Relaxed structures: Fm-3m SrCl2(110) on Fd-3m Ge(110)

2 cells of SrCl2(110) on 3 of Ge(110), with [001] along [1-1-2]; the film is strained by −0.5% and −0.5% in the plane and +0.6% along its normal. The learned potential PET-MAD placed the film on the substrate, for up to three pairs of terminations. DFT then relaxed up to 6 Å on each side of the interface, with the rest of the substrate held and the rest of the film rigid, and the same atoms of each slab alone.

The interface (32 Cl, 66 Ge, 6 H and 16 Sr atoms), relaxed in r2SCAN+rVV10:
120
Lattice="4.0008 5.658 0 -8.0016 5.658 0 0 0 56" pbc="T T F"
H 0.011 1.942 7.217
H -6 5.136 7.213
H -1.999 5.136 7.213
H 2.002 5.136 7.213
H -3.99 7.6 7.217
H 0.011 7.6 7.217
Ge -3.997 2.852 8.459
Ge 0.004 2.852 8.459
Ge -1.997 4.229 8.459
Ge 2.004 4.229 8.459
Ge -3.997 8.509 8.459
Ge -1.997 9.887 8.459
Ge 0.004 1.418 10.43
Ge -5.998 5.659 10.43
Ge -1.997 5.659 10.43
Ge 2.004 5.659 10.43
Ge -3.997 7.076 10.43
Ge 0.004 7.076 10.43
Ge -3.999 2.829 12.432
Ge 0.002 2.829 12.432
Ge -5.999 4.246 12.432
Ge -1.998 4.246 12.432
Ge 2.003 4.246 12.432
Ge -3.999 8.487 12.432
Ge 0 1.415 14.433
Ge -6.001 5.658 14.433
Ge -2 5.658 14.433
Ge 2 5.658 14.433
Ge -4.001 7.072 14.433
Ge 0 7.072 14.433
Ge -4.001 2.829 16.433
Ge 0 2.829 16.433
Ge -6.001 4.244 16.433
Ge -2 4.244 16.433
Ge 2 4.244 16.433
Ge -4.001 8.487 16.433
Ge 0 1.415 18.434
Ge -6.001 5.658 18.434
Ge -2 5.658 18.434
Ge 2 5.658 18.434
Ge -4.001 7.072 18.434
Ge 0 7.072 18.434
Ge -4.001 2.829 20.434
Ge 0 2.829 20.434
Ge -6.001 4.244 20.434
Ge -2 4.244 20.434
Ge 2 4.244 20.434
Ge -4.001 8.487 20.434
Ge 0 1.415 22.434
Ge -6.001 5.658 22.434
Ge -2 5.658 22.434
Ge 2 5.658 22.434
Ge -4.001 7.072 22.434
Ge 0 7.072 22.434
Ge -4.011 2.844 24.428
Ge -1.984 4.228 24.428
Ge -4.017 8.473 24.448
Ge -2.028 9.905 24.44
Ge 0.021 2.805 24.454
Ge 2.002 4.257 24.455
Ge -2.053 5.793 26.34
Ge 0.04 7.043 26.42
Ge 0.017 1.41 26.477
Ge -5.95 5.585 26.489
Ge 2.046 5.619 26.515
Ge -4.066 7.164 26.525
Ge -4.211 3.212 28.037
Ge -1.907 4.004 27.958
Ge 2.085 3.971 28.367
Ge 0.02 2.627 28.644
Ge -2.25 10.04 28.699
Ge -3.953 8.163 28.804
Cl 2.093 5.23 30.384
Cl -1.898 5.203 31.051
Sr -4.746 5.306 31.349
Cl -0.132 8.122 31.307
Sr -1.276 2.366 31.481
Cl -6.5 7.467 31.818
Cl -2.295 9.576 33.566
Sr -1.104 6.623 33.652
Cl 1.899 6.447 33.76
Sr -5.282 9.254 33.774
Cl -0.276 3.803 33.861
Cl -3.985 6.574 33.872
Sr -1.23 2.235 36.223
Sr -5.231 5.064 36.223
Cl -2.228 5.07 36.224
Cl -6.229 7.899 36.224
Cl -0.234 7.889 36.223
Cl -4.235 10.718 36.223
Cl -0.234 3.646 38.7
Cl -4.235 6.475 38.7
Sr -1.23 6.479 38.699
Cl 1.773 6.485 38.7
Sr -5.231 9.308 38.699
Cl -2.228 9.314 38.7
Sr -1.23 2.235 41.175
Sr -5.231 5.064 41.175
Cl -2.228 5.07 41.176
Cl -6.229 7.899 41.176
Cl -0.234 7.889 41.176
Cl -4.235 10.718 41.176
Cl -0.234 3.646 43.652
Cl -4.235 6.475 43.652
Sr -1.23 6.479 43.652
Cl 1.773 6.485 43.652
Sr -5.231 9.308 43.652
Cl -2.228 9.314 43.652
Cl -2.241 5.056 46.09
Cl -6.242 7.885 46.09
Cl -0.222 7.909 46.088
Cl -4.222 10.738 46.088
Sr -1.23 2.238 46.243
Sr -5.231 5.067 46.243
Sr -1.234 6.484 48.369
Sr -5.234 9.313 48.369
Cl -0.211 3.681 48.687
Cl -4.212 6.51 48.687
Cl 1.749 6.455 48.684
Cl -2.252 9.284 48.684

The strained slab of Fm-3m SrCl2(110) alone (32 Cl and 16 Sr atoms), relaxed in r2SCAN+rVV10:
48
Lattice="4.0008 5.658 0 -8.0016 5.658 0 0 0 30.72" pbc="T T F"
Cl -2.279 4.984 6.616
Cl -6.281 7.811 6.615
Cl -0.235 7.872 6.614
Cl -4.238 10.698 6.615
Sr -1.258 2.186 6.925
Sr -5.258 5.014 6.925
Sr -5.254 9.256 9.05
Sr -1.254 6.426 9.052
Cl -0.243 3.613 9.204
Cl -4.244 6.443 9.205
Cl 1.735 6.414 9.203
Cl -2.264 9.242 9.204
Sr -1.255 2.179 11.642
Sr -5.256 5.008 11.642
Cl -2.253 5.015 11.643
Cl -6.253 7.844 11.643
Cl -0.259 7.834 11.642
Cl -4.259 10.663 11.642
Cl -0.259 3.59 14.119
Cl -4.259 6.419 14.119
Sr -1.255 6.423 14.118
Cl 1.748 6.429 14.119
Sr -5.256 9.252 14.118
Cl -2.252 9.258 14.119
Sr -1.255 2.179 16.594
Sr -5.256 5.008 16.594
Cl -2.253 5.015 16.595
Cl -6.253 7.844 16.595
Cl -0.259 7.834 16.595
Cl -4.259 10.663 16.595
Cl -0.259 3.59 19.071
Cl -4.259 6.419 19.071
Sr -1.255 6.423 19.071
Cl 1.748 6.429 19.071
Sr -5.256 9.252 19.071
Cl -2.252 9.258 19.071
Cl -2.265 5 21.509
Cl -6.266 7.829 21.509
Cl -0.246 7.853 21.507
Cl -4.247 10.682 21.507
Sr -1.255 2.182 21.662
Sr -5.255 5.011 21.662
Sr -1.258 6.428 23.788
Sr -5.259 9.257 23.788
Cl -0.235 3.626 24.106
Cl 1.724 6.399 24.103
Cl -4.236 6.455 24.106
Cl -2.277 9.229 24.103
